Relaxed surfaces of VGeFe6 (R-3m)

Miller indices refer to the conventional cell with roughly a = 4.1 Å, c = 20.0 Å. A slab's termination, or an adsorbate's site, needn't be the most stable one. Unless it was free, the lattice is the bulk crystal's, which may come from another functional.

A (11-20) slab (30 Fe, 5 Ge and 5 V atoms, net moment 68.5 μB), relaxed in r2SCAN:
40
Lattice="7.0803 0 0 2.3601 6.6741 0 0 0 22.7356" pbc="T T F"
Ge 4.72 3.337 7.135
V 0 0 7.328
Fe 4.683 0.8 7.309
Fe 7.038 2.463 7.258
Fe 2.403 4.211 7.258
Fe 4.757 5.874 7.309
Fe 2.332 1.713 7.352
Fe 7.108 4.961 7.352
V 3.54 0 9.338
Fe 1.181 0.827 9.318
Fe 5.893 1.701 9.324
Fe 3.548 2.489 9.313
Ge 1.18 3.337 9.325
Fe 5.892 4.185 9.313
Fe 3.548 4.974 9.324
Fe 8.259 5.847 9.318
V 0 0 11.368
Fe 4.722 0.818 11.368
Fe 2.363 1.707 11.368
Fe 7.071 2.465 11.368
Ge 4.72 3.337 11.368
Fe 2.369 4.209 11.368
Fe 7.077 4.967 11.368
Fe 4.718 5.856 11.368
V 3.54 0 13.398
Fe 1.181 0.827 13.418
Fe 5.893 1.701 13.411
Fe 3.548 2.489 13.423
Ge 1.18 3.337 13.41
Fe 5.892 4.185 13.423
Fe 3.548 4.974 13.411
Fe 8.259 5.847 13.418
V 0 0 15.408
Fe 4.683 0.8 15.427
Fe 2.332 1.713 15.383
Fe 7.108 4.961 15.383
Fe 4.757 5.874 15.427
Fe 7.038 2.463 15.477
Fe 2.403 4.211 15.477
Ge 4.72 3.337 15.6

A (01-15) slab (24 Fe, 4 Ge and 4 V atoms, net moment 54.8 μB), relaxed in r2SCAN with the first 12 atoms held:
32
Lattice="4.0878 0 0 2.0439 8.9082 0 0 0 24.8268" pbc="T T F"
Fe 4.088 3.723 10.571
Fe 2.044 2.372 10.952
Ge 4.088 0.937 11.258
Fe 4.088 8.41 11.565
Fe 2.044 7.06 11.946
Fe 4.088 5.613 12.242
V 2.044 4.219 12.585
Fe 4.088 2.824 12.927
Fe 2.044 1.378 13.223
Fe 4.088 0.027 13.604
Ge 4.088 7.5 13.911
Fe 2.044 6.066 14.217
V 2.044 8.724 7.376
Fe 4.088 7.368 7.725
Fe 2.044 5.979 7.98
Fe 4.088 4.674 8.317
Ge 2.044 3.239 8.459
Fe 4.088 1.918 8.877
Fe 2.044 0.53 9.244
Fe 2.044 7.965 9.573
V 4.088 6.527 9.952
Fe 2.044 5.123 10.28
Fe 4.088 4.758 14.571
Fe 2.044 3.309 14.889
V 4.088 1.895 15.205
Fe 2.044 0.413 15.743
Fe 2.044 7.904 15.804
Fe 4.088 6.602 16.323
Ge 2.044 5.221 16.686
Fe 4.088 3.776 16.805
Fe 2.044 2.482 17.17
Fe 4.088 0.999 17.352

A (0 2 -2 13) slab (54 Fe, 9 Ge and 9 V atoms, net moment 122.5 μB), relaxed in r2SCAN with the first 27 atoms held:
72
Lattice="4.0878 0 0 2.0439 20.335 0 0 0 24.8595" pbc="T T F"
Fe 4.088 9.061 10.503
Fe 2.044 7.589 10.608
V 4.088 6.161 10.766
Fe 2.044 4.734 10.923
Fe 4.088 3.262 11.028
Fe 2.044 1.873 11.23
Ge 4.088 0.41 11.347
Fe 4.088 19.283 11.464
Fe 2.044 17.894 11.665
Fe 4.088 16.421 11.77
V 2.044 14.994 11.928
Fe 4.088 13.567 12.085
Fe 2.044 12.094 12.19
Fe 4.088 10.705 12.392
Ge 2.044 9.242 12.509
Fe 4.088 7.78 12.626
Fe 2.044 6.391 12.827
Fe 4.088 4.918 12.932
V 2.044 3.491 13.09
Fe 4.088 2.064 13.247
Fe 2.044 0.591 13.352
Fe 2.044 19.537 13.554
Ge 4.088 18.074 13.671
Fe 2.044 16.612 13.787
Fe 4.088 15.223 13.989
Fe 2.044 13.75 14.094
V 4.088 12.323 14.251
V 2.044 20.132 7.36
Fe 4.088 18.739 7.53
Fe 2.044 17.323 7.596
Ge 2.044 14.537 7.711
Fe 4.088 15.988 7.774
Fe 4.088 13.125 7.968
Fe 4.088 10.265 8.301
Fe 2.044 11.741 8.267
V 2.044 8.794 8.473
Fe 4.088 7.336 8.595
Fe 2.044 5.906 8.751
Ge 2.044 3.079 8.896
Fe 4.088 4.544 8.928
Fe 4.088 1.701 9.107
Fe 2.044 0.267 9.298
Fe 2.044 19.091 9.434
V 4.088 17.611 9.624
Fe 2.044 16.175 9.759
Fe 4.088 14.728 9.89
Fe 2.044 13.386 10.06
Ge 4.088 11.935 10.208
Fe 2.044 10.459 10.307
Fe 2.044 10.893 14.423
Fe 4.088 9.421 14.533
Fe 2.044 8.026 14.715
Ge 4.088 6.552 14.805
Fe 2.044 5.094 14.957
Fe 4.088 3.748 15.124
Fe 2.044 2.286 15.262
V 4.088 0.844 15.385
Fe 2.044 18.219 15.6
Fe 4.088 19.639 15.725
Fe 4.088 16.833 15.932
Fe 4.088 13.94 16.089
Ge 2.044 15.412 16.108
Fe 2.044 12.578 16.266
Fe 4.088 11.151 16.428
V 2.044 9.687 16.558
Fe 2.044 6.741 16.747
Fe 4.088 8.212 16.727
Fe 4.088 5.372 17.047
Fe 4.088 2.492 17.224
Ge 2.044 3.949 17.298
Fe 2.044 1.167 17.414
Fe 2.044 20.006 17.394

A (0 1 -1 11) slab (42 Fe, 7 Ge and 7 V atoms, net moment 95.3 μB), relaxed in r2SCAN with the first 21 atoms held:
56
Lattice="4.0878 0 0 2.0439 14.5958 0 0 0 25.6557" pbc="T T F"
Fe 4.088 4.584 10.904
V 2.044 6.007 11.091
Fe 4.088 7.431 11.279
Fe 2.044 8.886 11.529
Fe 4.088 10.283 11.665
Ge 2.044 11.731 11.901
Fe 4.088 13.179 12.136
Fe 2.044 14.576 12.272
Fe 2.044 1.435 12.522
V 4.088 2.859 12.71
Fe 2.044 4.282 12.898
Fe 4.088 5.738 13.148
Fe 2.044 7.134 13.284
Ge 4.088 8.583 13.519
Fe 2.044 10.031 13.755
Fe 4.088 11.427 13.891
Fe 2.044 12.883 14.141
V 4.088 14.306 14.329
Fe 4.088 1.134 14.516
Fe 2.044 2.589 14.766
Fe 4.088 3.986 14.902
Fe 4.088 8.078 7.412
Fe 2.044 9.511 7.494
Fe 4.088 10.865 7.668
V 2.044 12.317 7.88
Fe 4.088 13.762 8.06
Fe 4.088 0.61 8.38
Fe 2.044 2.037 8.42
Ge 4.088 3.47 8.541
Fe 2.044 4.888 8.892
Fe 4.088 6.232 9.108
Fe 2.044 7.642 9.162
V 4.088 9.149 9.491
Fe 2.044 10.592 9.662
Fe 4.088 12.052 9.903
Fe 2.044 13.459 10.051
Ge 2.044 0.327 10.302
Fe 4.088 1.767 10.514
Fe 2.044 3.132 10.653
Ge 2.044 5.423 15.111
Fe 4.088 6.874 15.373
Fe 2.044 8.274 15.527
Fe 4.088 9.721 15.763
V 2.044 11.181 15.928
Fe 4.088 12.609 16.083
Fe 2.044 14.106 16.464
Fe 2.044 0.917 16.596
Ge 4.088 2.301 16.865
Fe 2.044 3.726 16.979
Fe 4.088 5.137 17.038
Fe 2.044 6.564 17.372
V 4.088 8.04 17.559
Fe 2.044 9.489 17.761
Fe 4.088 10.908 17.898
Fe 2.044 12.224 18.165
Ge 4.088 13.692 18.297

A (1 1 -2 12) slab (48 Fe, 8 Ge and 8 V atoms, net moment 109.8 μB), relaxed in r2SCAN:
64
Lattice="7.0803 0 0 2.3601 10.5539 0 0 0 24.8747" pbc="T T F"
Fe 1.324 5.429 7.384
Fe 7.289 7.844 7.402
Ge 7.137 3.192 7.857
Fe 6.018 5.762 7.95
Fe 1.184 0.596 8.025
V 4.824 8.376 7.951
Fe 5.946 1.078 8.487
Fe 3.56 6.277 8.504
Fe 2.385 8.999 8.51
Fe 4.748 3.729 8.566
Ge 3.545 1.567 9.066
Fe 2.369 4.142 9.181
Fe 7.114 9.523 9.229
V 8.316 6.843 9.278
Fe 5.91 7.364 9.828
Fe 4.714 10.021 9.776
Fe 1.195 2.12 9.884
Fe 7.117 4.722 9.887
Ge 7.077 0.02 10.529
Fe 5.915 2.591 10.457
V 4.729 5.245 10.481
Fe 3.539 7.939 10.523
Fe 4.691 0.559 11.14
Fe 3.545 3.141 11.133
Fe 8.266 8.446 11.137
Fe 2.395 5.777 11.161
Fe 2.351 1.029 11.77
V 1.194 3.685 11.806
Fe 7.095 6.347 11.822
Ge 5.896 8.971 11.777
Fe 5.907 4.197 12.412
Fe 4.721 6.844 12.408
Fe 7.074 1.602 12.462
Fe 3.539 9.509 12.467
V 4.707 2.114 13.069
Fe 3.55 4.77 13.104
Ge 2.364 7.382 13.097
Fe 8.246 10.007 13.053
Fe 3.506 0.023 13.714
Fe 2.355 2.659 13.742
Fe 1.209 5.241 13.735
Fe 7.075 7.907 13.738
Ge 5.903 5.779 14.346
V 1.171 0.554 14.394
Fe 7.066 3.208 14.418
Fe 4.721 8.414 14.352
Fe 5.863 1.077 14.988
Fe 4.705 3.679 14.991
Fe 2.351 8.989 15.047
Fe 3.546 6.333 15.098
Fe 8.227 6.83 15.646
V 7.025 9.51 15.597
Fe 3.532 1.657 15.694
Ge 2.355 4.233 15.809
Fe 1.152 2.07 16.309
Fe 7.034 4.721 16.387
Fe 5.875 7.354 16.365
Fe 4.701 10.076 16.371
Fe 4.717 5.203 16.85
Fe 6.963 0.038 16.925
V 3.436 7.977 16.923
Ge 5.844 2.608 17.018
Fe 4.576 0.371 17.491
Fe 8.051 8.509 17.472

A (12-35) slab (54 Fe, 9 Ge and 9 V atoms, net moment 123 μB), relaxed in r2SCAN with the first 26 atoms held:
72
Lattice="7.0791 0 0 1.1802 10.7507 0 0 0 25.8178" pbc="T T F"
Fe 7.063 3.11 10.923
V 5.899 0.907 11.087
Fe 5.915 9.454 11.251
Fe 4.684 7.257 11.393
Fe 3.575 5.048 11.575
Ge 2.359 2.85 11.722
Fe 1.144 0.652 11.869
Fe 1.215 9.193 12.051
Fe 7.063 6.996 12.192
V 5.899 4.793 12.356
Fe 4.734 2.589 12.52
Fe 3.504 0.392 12.662
Fe 3.575 8.934 12.844
Ge 2.359 6.735 12.991
Fe 1.144 4.537 13.138
Fe 7.113 2.328 13.32
Fe 5.883 0.131 13.462
V 5.899 8.678 13.625
Fe 4.734 6.475 13.789
Fe 3.504 4.278 13.931
Fe 2.394 2.069 14.113
Ge 2.359 10.621 14.26
Fe 1.144 8.423 14.407
Fe 7.113 6.214 14.589
Fe 5.883 4.017 14.731
V 4.719 1.813 14.894
V 6.945 0.006 7.427
Fe 7.02 8.458 7.598
Fe 5.801 6.289 7.69
Ge 3.44 1.808 7.881
Fe 4.644 3.943 7.932
Fe 3.534 10.395 8.017
Fe 2.332 8.259 8.31
Fe 1.057 6.075 8.377
V 7.064 3.834 8.587
Fe 5.825 1.731 8.745
Fe 5.86 10.253 8.886
Ge 3.493 5.917 9.011
Fe 4.738 8.089 8.975
Fe 2.369 3.67 9.25
Fe 1.212 1.429 9.448
Fe 1.173 9.978 9.63
V 7.056 7.756 9.846
Fe 5.861 5.54 9.957
Fe 4.671 3.345 10.213
Fe 3.544 1.151 10.309
Ge 3.539 9.711 10.478
Fe 2.337 7.505 10.595
Fe 1.209 5.306 10.767
Fe 4.722 10.365 15.072
Fe 3.505 8.166 15.202
Fe 2.38 5.971 15.383
Ge 1.212 3.759 15.512
Fe 7.068 1.562 15.639
Fe 7.11 10.143 15.79
Fe 5.923 7.918 16.018
V 4.73 5.699 16.124
Fe 2.309 1.282 16.472
Fe 3.576 3.44 16.521
Fe 2.342 9.806 16.742
Fe 7.047 5.4 16.977
Ge 1.199 7.578 16.955
Fe 6.053 3.204 17.077
Fe 4.73 1.077 17.246
V 4.744 9.621 17.376
Fe 2.332 5.286 17.649
Fe 3.646 7.4 17.577
Fe 1.348 3.076 17.958
Ge 7.16 0.936 18.058
Fe 7.14 9.534 18.07
Fe 4.718 4.926 18.331
Fe 5.941 7.118 18.288

A (0 2 -2 13) slab (54 Fe, 9 Ge and 9 V atoms, net moment 121.9 μB), relaxed in r2SCAN with the first 28 atoms held:
72
Lattice="4.0878 0 0 2.0439 20.335 0 0 0 24.9123" pbc="T T F"
Fe 4.088 13.941 10.459
Fe 2.044 12.552 10.661
Fe 4.088 11.079 10.766
V 2.044 9.652 10.923
Fe 4.088 8.225 11.081
Fe 2.044 6.752 11.186
Fe 4.088 5.363 11.387
Ge 2.044 3.901 11.504
Fe 4.088 2.438 11.621
Fe 2.044 1.049 11.823
Fe 2.044 19.911 11.928
V 4.088 18.484 12.085
Fe 2.044 17.057 12.243
Fe 4.088 15.584 12.348
Fe 2.044 14.196 12.549
Ge 4.088 12.733 12.666
Fe 2.044 11.271 12.783
Fe 4.088 9.882 12.985
Fe 2.044 8.409 13.09
V 4.088 6.982 13.247
Fe 2.044 5.555 13.405
Fe 4.088 4.082 13.51
Fe 2.044 2.693 13.711
Ge 4.088 1.23 13.828
Fe 4.088 20.103 13.945
Fe 2.044 18.714 14.147
Fe 4.088 17.241 14.251
V 2.044 15.814 14.409
V 2.044 3.32 7.511
Fe 4.088 4.782 7.485
Fe 4.088 1.904 7.624
Fe 2.044 0.482 7.745
Ge 4.088 18.02 7.858
Fe 2.044 19.474 7.928
Fe 2.044 16.615 8.125
Fe 4.088 15.236 8.424
Fe 2.044 13.768 8.458
V 4.088 12.299 8.618
Fe 2.044 10.861 8.751
Fe 4.088 9.447 8.925
Ge 4.088 6.681 9.123
Fe 2.044 8.107 9.06
Fe 2.044 5.156 9.177
Fe 4.088 3.656 9.526
Fe 2.044 2.209 9.61
V 4.088 0.757 9.773
Fe 4.088 19.667 9.912
Fe 2.044 18.216 10.045
Fe 4.088 16.879 10.22
Ge 2.044 15.426 10.367
Fe 4.088 14.383 14.58
Fe 2.044 12.912 14.691
Fe 4.088 11.521 14.87
Ge 2.044 10.048 14.958
Fe 4.088 8.586 15.112
Fe 2.044 7.241 15.276
Fe 4.088 5.793 15.426
V 2.044 4.293 15.619
Fe 4.088 2.866 15.716
Fe 2.044 1.389 15.775
Fe 2.044 20.314 16.046
Fe 2.044 17.424 16.25
Ge 4.088 18.897 16.275
Fe 4.088 16.068 16.428
Fe 2.044 14.638 16.581
V 4.088 13.183 16.718
Fe 4.088 10.241 16.896
Fe 2.044 11.704 16.89
Fe 2.044 8.873 17.189
Fe 2.044 6.073 17.354
Fe 4.088 4.646 17.465
Ge 4.088 7.479 17.466
